Relaxed structures: Fm-3m Ca(111) on I4/mmm Ba2HfS4(001)

9 cells of Ca(111) on 5 of Ba2HfS4(001), with [1-21] along [1-10]; the film is strained by +2.3% and −1.6% in the plane and −0.1% along its normal. The learned potential PET-MAD placed the film on the substrate, for up to three pairs of terminations. DFT then relaxed up to 6 Å on each side of the interface, with the rest of the substrate held and the rest of the film rigid, and the same atoms of each slab alone.

The interface (Ba30Ca36Hf15S60), relaxed in r2SCAN+rVV10:
141
Lattice="4.9221 4.9221 0 -14.7663 9.8442 0 0 0 46.08" pbc="T T F"
S -4.925 4.919 6.693
S -0.003 4.919 6.693
S 4.919 4.919 6.693
S -9.847 9.841 6.693
S -4.925 9.841 6.693
Ba -2.458 2.459 7.111
Ba -7.38 7.381 7.111
Ba -2.458 7.381 7.111
Ba -12.302 12.303 7.111
Ba -7.38 12.303 7.111
Hf -4.921 4.92 9.212
Hf 0.001 4.92 9.212
Hf -9.843 9.842 9.212
Hf -4.921 9.842 9.212
Hf -9.843 14.764 9.212
S 0.004 2.459 9.252
S -2.46 4.919 9.252
S 2.462 4.919 9.252
S -9.84 7.381 9.252
S -4.918 7.381 9.252
S 0.004 7.381 9.252
S -12.304 9.841 9.252
S -7.382 9.841 9.252
S -2.46 9.841 9.252
S -9.84 12.303 9.252
Ba -2.461 2.461 11.486
Ba 2.461 2.461 11.486
Ba -7.383 7.383 11.486
Ba -2.461 7.383 11.486
Ba -7.383 12.305 11.486
S 0 0 11.805
S -4.922 4.922 11.805
S 0 4.922 11.805
S -9.844 9.844 11.805
S -4.922 9.844 11.805
S -2.461 2.461 14.56
S 2.461 2.461 14.56
S -7.383 7.383 14.56
S -2.461 7.383 14.56
S -7.383 12.305 14.56
Ba 0 0 14.879
Ba -4.922 4.922 14.879
Ba 0 4.922 14.879
Ba -9.844 9.844 14.879
Ba -4.922 9.844 14.879
Hf -2.461 2.461 17.117
S 0 2.461 17.117
Hf 2.461 2.461 17.117
S -7.383 4.922 17.117
S -2.461 4.922 17.117
S 2.461 4.922 17.117
S -9.844 7.383 17.117
Hf -7.383 7.383 17.117
S -4.922 7.383 17.117
Hf -2.461 7.383 17.117
S 0 7.383 17.117
S -12.305 9.844 17.117
S -7.383 9.844 17.117
S -9.844 12.305 17.117
Hf -7.383 12.305 17.117
Ba 0 0 19.355
Ba -4.922 4.922 19.355
Ba 0 4.922 19.355
Ba -9.844 9.844 19.355
Ba -4.922 9.844 19.355
S -2.461 2.461 19.673
S 2.461 2.461 19.673
S -7.383 7.383 19.673
S -2.461 7.383 19.673
S -7.383 12.305 19.673
S 0 0 22.429
S -4.922 4.922 22.429
S 0 4.922 22.429
S -9.844 9.844 22.429
S -4.922 9.844 22.429
Ba -2.461 2.461 22.748
Ba 2.461 2.461 22.748
Ba -7.383 7.383 22.748
Ba -2.461 7.383 22.748
Ba -7.383 12.305 22.748
Hf 0.005 0.01 24.847
Hf -4.921 4.925 24.902
Hf -0.003 4.921 24.913
Hf -9.847 9.834 24.875
Hf -4.916 9.846 24.903
S -0.007 2.453 24.971
S -2.464 4.944 24.994
S -9.83 7.385 24.969
S -4.936 7.391 25.024
S 0.017 7.379 25.039
S -12.309 9.848 25.014
S -2.457 9.828 24.992
S 2.478 4.922 25.071
S -7.393 9.848 25.067
S -9.845 12.31 25.144
Ba -2.437 2.505 26.931
Ba 2.396 2.462 26.943
Ba -7.389 7.345 26.935
Ba -2.466 7.392 26.935
Ba -7.315 12.314 26.93
S -0.102 4.785 27.731
S -4.926 4.952 27.736
S -4.804 9.947 27.756
S -10.02 9.523 27.907
S 0.208 0.352 28.017
Ca -0.125 2.699 29.908
Ca -9.717 7.091 29.888
Ca -12.278 9.83 29.918
Ca -6.666 4.616 30.041
Ca -3.124 5.181 29.991
Ca 0.546 6.298 30.044
Ca -5.423 8.407 30.095
Ca -8.683 10.659 30.109
Ca 3.81 4.05 30.2
Ca -2.493 3.101 33.001
Ca -1.486 7.037 33.045
Ca -6.911 12.479 33.008
Ca -7.955 8.589 33.086
Ca 1.295 4.259 33.17
Ca -5.192 5.915 33.219
Ca -4.135 9.815 33.235
Ca -10.736 11.369 33.158
Ca 0.283 0.474 33.28
Ca 1.805 2.016 36.314
Ca -4.758 3.657 36.314
Ca -0.93 4.751 36.314
Ca 2.899 5.845 36.314
Ca -7.492 6.391 36.314
Ca -3.664 7.485 36.314
Ca -10.227 9.126 36.314
Ca -6.399 10.22 36.314
Ca -9.133 12.954 36.314
Ca -0.447 2.491 39.421
Ca 3.381 3.585 39.421
Ca -3.181 5.226 39.421
Ca 0.647 6.319 39.421
Ca -9.744 6.866 39.421
Ca -5.916 7.96 39.421
Ca -2.088 9.054 39.421
Ca -12.479 9.601 39.421
Ca -8.65 10.695 39.421

The strained slab of Fm-3m Ca(111) alone (Ca36), relaxed in r2SCAN+rVV10:
36
Lattice="4.9221 4.9221 0 -14.7663 9.8442 0 0 0 23.04" pbc="T T F"
Ca -0.244 2.72 6.817
Ca 3.584 3.814 6.817
Ca -2.978 5.455 6.817
Ca 0.85 6.548 6.817
Ca -9.541 7.095 6.817
Ca -5.713 8.189 6.817
Ca -1.885 9.283 6.817
Ca -12.276 9.83 6.817
Ca -8.447 10.924 6.817
Ca 0.24 0.451 9.928
Ca -2.495 3.186 9.928
Ca 1.334 4.28 9.928
Ca -5.229 5.92 9.928
Ca -1.401 7.014 9.928
Ca -7.964 8.655 9.928
Ca -4.135 9.749 9.928
Ca -10.698 11.389 9.928
Ca -6.87 12.483 9.928
Ca 1.822 2.027 13.116
Ca -4.741 3.668 13.116
Ca -0.912 4.761 13.116
Ca 2.916 5.855 13.116
Ca -7.475 6.402 13.116
Ca -3.647 7.496 13.116
Ca -10.21 9.137 13.116
Ca -6.381 10.23 13.116
Ca -9.116 12.965 13.116
Ca -0.43 2.502 16.223
Ca 3.399 3.596 16.223
Ca -3.164 5.236 16.223
Ca 0.664 6.33 16.223
Ca -9.727 6.877 16.223
Ca -5.899 7.971 16.223
Ca -2.07 9.065 16.223
Ca -12.462 9.611 16.223
Ca -8.633 10.705 16.223
